Relaxed structures: PtPd3Al3Si

In PtPd3Al3Si, one Pt atom in 4 was replaced by Ni, Ga or Ag. All runs used one cell of 32 atoms, in which the atoms and the lattice relaxed.

PtPd3Al3Si (R3), relaxed in r2SCAN (VASP):
{"group": "R3", "cell": {"a": 6.923, "c": 8.251}, "sites": [["Al", "9b", 0.1084, 0.7077, 0.4277], ["Pd", "9b", 0.0375, 0.2641, 0.9999], ["Pt", "3a", 0, 0, 0.523], ["Si", "3a", 0, 0, 0.2226]]}

PtPd3Al3Si (R3), relaxed in PBEsol (VASP):
{"group": "R3", "cell": {"a": 6.902, "c": 8.23}, "sites": [["Al", "9b", 0.1082, 0.7077, 0.4281], ["Pd", "9b", 0.0372, 0.2643, 0], ["Pt", "3a", 0, 0, 0.5224], ["Si", "3a", 0, 0, 0.2219]]}

Ni substituting for Pt in PtPd3Al3Si (R3), 1 in 4, relaxed in r2SCAN (VASP):
{"group": "R3", "cell": {"a": 13.814, "c": 8.202}, "sites": [["Al", "9b", 0.0205, 0.6329, 0.7616], ["Al", "9b", 0.0217, 0.1303, 0.7553], ["Al", "9b", 0.0338, 0.2211, 0.0941], ["Al", "9b", 0.1891, 0.4696, 0.0941], ["Ni", "3a", 0, 0, 0.517], ["Pd", "9b", 0.053, 0.8534, 0.3365], ["Pd", "9b", 0.0534, 0.3523, 0.3337], ["Pd", "9b", 0.1315, 0.1129, 0.0009], ["Pd", "9b", 0.1505, 0.703, 0.333], ["Pt", "9b", 0.0003, 0.5005, 0.523], ["Si", "3a", 0, 0, 0.2323], ["Si", "9b", 0.0006, 0.5002, 0.223]]}

Ni substituting for Pt in PtPd3Al3Si (R3), 1 in 4, relaxed in PBEsol (VASP):
{"group": "R3", "cell": {"a": 13.774, "c": 8.183}, "sites": [["Al", "9b", 0.0205, 0.633, 0.7618], ["Al", "9b", 0.0215, 0.1306, 0.756], ["Al", "9b", 0.0337, 0.221, 0.0943], ["Al", "9b", 0.1892, 0.4698, 0.0944], ["Ni", "3a", 0, 0, 0.517], ["Pd", "9b", 0.0529, 0.8531, 0.3363], ["Pd", "9b", 0.0531, 0.3522, 0.3337], ["Pd", "9b", 0.1315, 0.113, 0.001], ["Pd", "9b", 0.1504, 0.7026, 0.333], ["Pt", "9b", 0.0003, 0.5005, 0.5225], ["Si", "3a", 0, 0, 0.2315], ["Si", "9b", 0.0002, 0.4999, 0.2222]]}

Ga substituting for Pt in PtPd3Al3Si (R3), 1 in 4, relaxed in r2SCAN (VASP):
{"group": "R3", "cell": {"a": 13.896, "c": 8.26}, "sites": [["Al", "9b", 0.0165, 0.633, 0.7621], ["Al", "9b", 0.0195, 0.1368, 0.7717], ["Al", "9b", 0.0321, 0.2201, 0.0954], ["Al", "9b", 0.1829, 0.4593, 0.0889], ["Ga", "3a", 0, 0, 0.5289], ["Pd", "9b", 0.054, 0.8593, 0.3348], ["Pd", "9b", 0.054, 0.3543, 0.3315], ["Pd", "9b", 0.1338, 0.1157, 0], ["Pd", "9b", 0.1529, 0.7011, 0.3285], ["Pt", "9b", 0.0007, 0.5033, 0.5221], ["Si", "3a", 0, 0, 0.2204], ["Si", "9b", 0.0015, 0.5016, 0.2202]]}

Ga substituting for Pt in PtPd3Al3Si (R3), 1 in 4, relaxed in PBEsol (VASP):
{"group": "R3", "cell": {"a": 13.864, "c": 8.232}, "sites": [["Al", "9b", 0.0168, 0.6329, 0.7627], ["Al", "9b", 0.0197, 0.1369, 0.7713], ["Al", "9b", 0.032, 0.22, 0.0956], ["Al", "9b", 0.1829, 0.4596, 0.0895], ["Ga", "3a", 0, 0, 0.528], ["Pd", "9b", 0.0534, 0.8587, 0.3349], ["Pd", "9b", 0.0537, 0.3542, 0.3316], ["Pd", "9b", 0.1341, 0.1161, 0], ["Pd", "9b", 0.1527, 0.7013, 0.3293], ["Pt", "9b", 0.0005, 0.5032, 0.5216], ["Si", "3a", 0, 0, 0.2188], ["Si", "9b", 0.002, 0.5019, 0.2194]]}

Ag substituting for Pt in PtPd3Al3Si (R3), 1 in 4, relaxed in r2SCAN (VASP):
{"group": "R3", "cell": {"a": 13.862, "c": 8.294}, "sites": [["Ag", "3a", 0, 0, 0.5276], ["Al", "9b", 0.018, 0.6328, 0.7615], ["Al", "9b", 0.0206, 0.136, 0.7696], ["Al", "9b", 0.0327, 0.22, 0.0955], ["Al", "9b", 0.1847, 0.4613, 0.0902], ["Pd", "9b", 0.0526, 0.3528, 0.3322], ["Pd", "9b", 0.0544, 0.8552, 0.3327], ["Pd", "9b", 0.1337, 0.1151, 0], ["Pd", "9b", 0.1522, 0.7031, 0.3315], ["Pt", "9b", 0.0006, 0.5023, 0.5216], ["Si", "3a", 0, 0, 0.2185], ["Si", "9b", 0.0026, 0.5017, 0.2214]]}

Ag substituting for Pt in PtPd3Al3Si (R3), 1 in 4, relaxed in PBEsol (VASP):
{"group": "R3", "cell": {"a": 13.825, "c": 8.264}, "sites": [["Ag", "3a", 0, 0, 0.5269], ["Al", "9b", 0.0182, 0.6329, 0.7618], ["Al", "9b", 0.0205, 0.1359, 0.7692], ["Al", "9b", 0.0326, 0.22, 0.0956], ["Al", "9b", 0.185, 0.462, 0.0909], ["Pd", "9b", 0.0525, 0.3526, 0.3324], ["Pd", "9b", 0.054, 0.8548, 0.3328], ["Pd", "9b", 0.1338, 0.1154, 0.0001], ["Pd", "9b", 0.1521, 0.7027, 0.3318], ["Pt", "9b", 0.0005, 0.5022, 0.5213], ["Si", "3a", 0, 0, 0.218], ["Si", "9b", 0.0023, 0.5015, 0.2207]]}
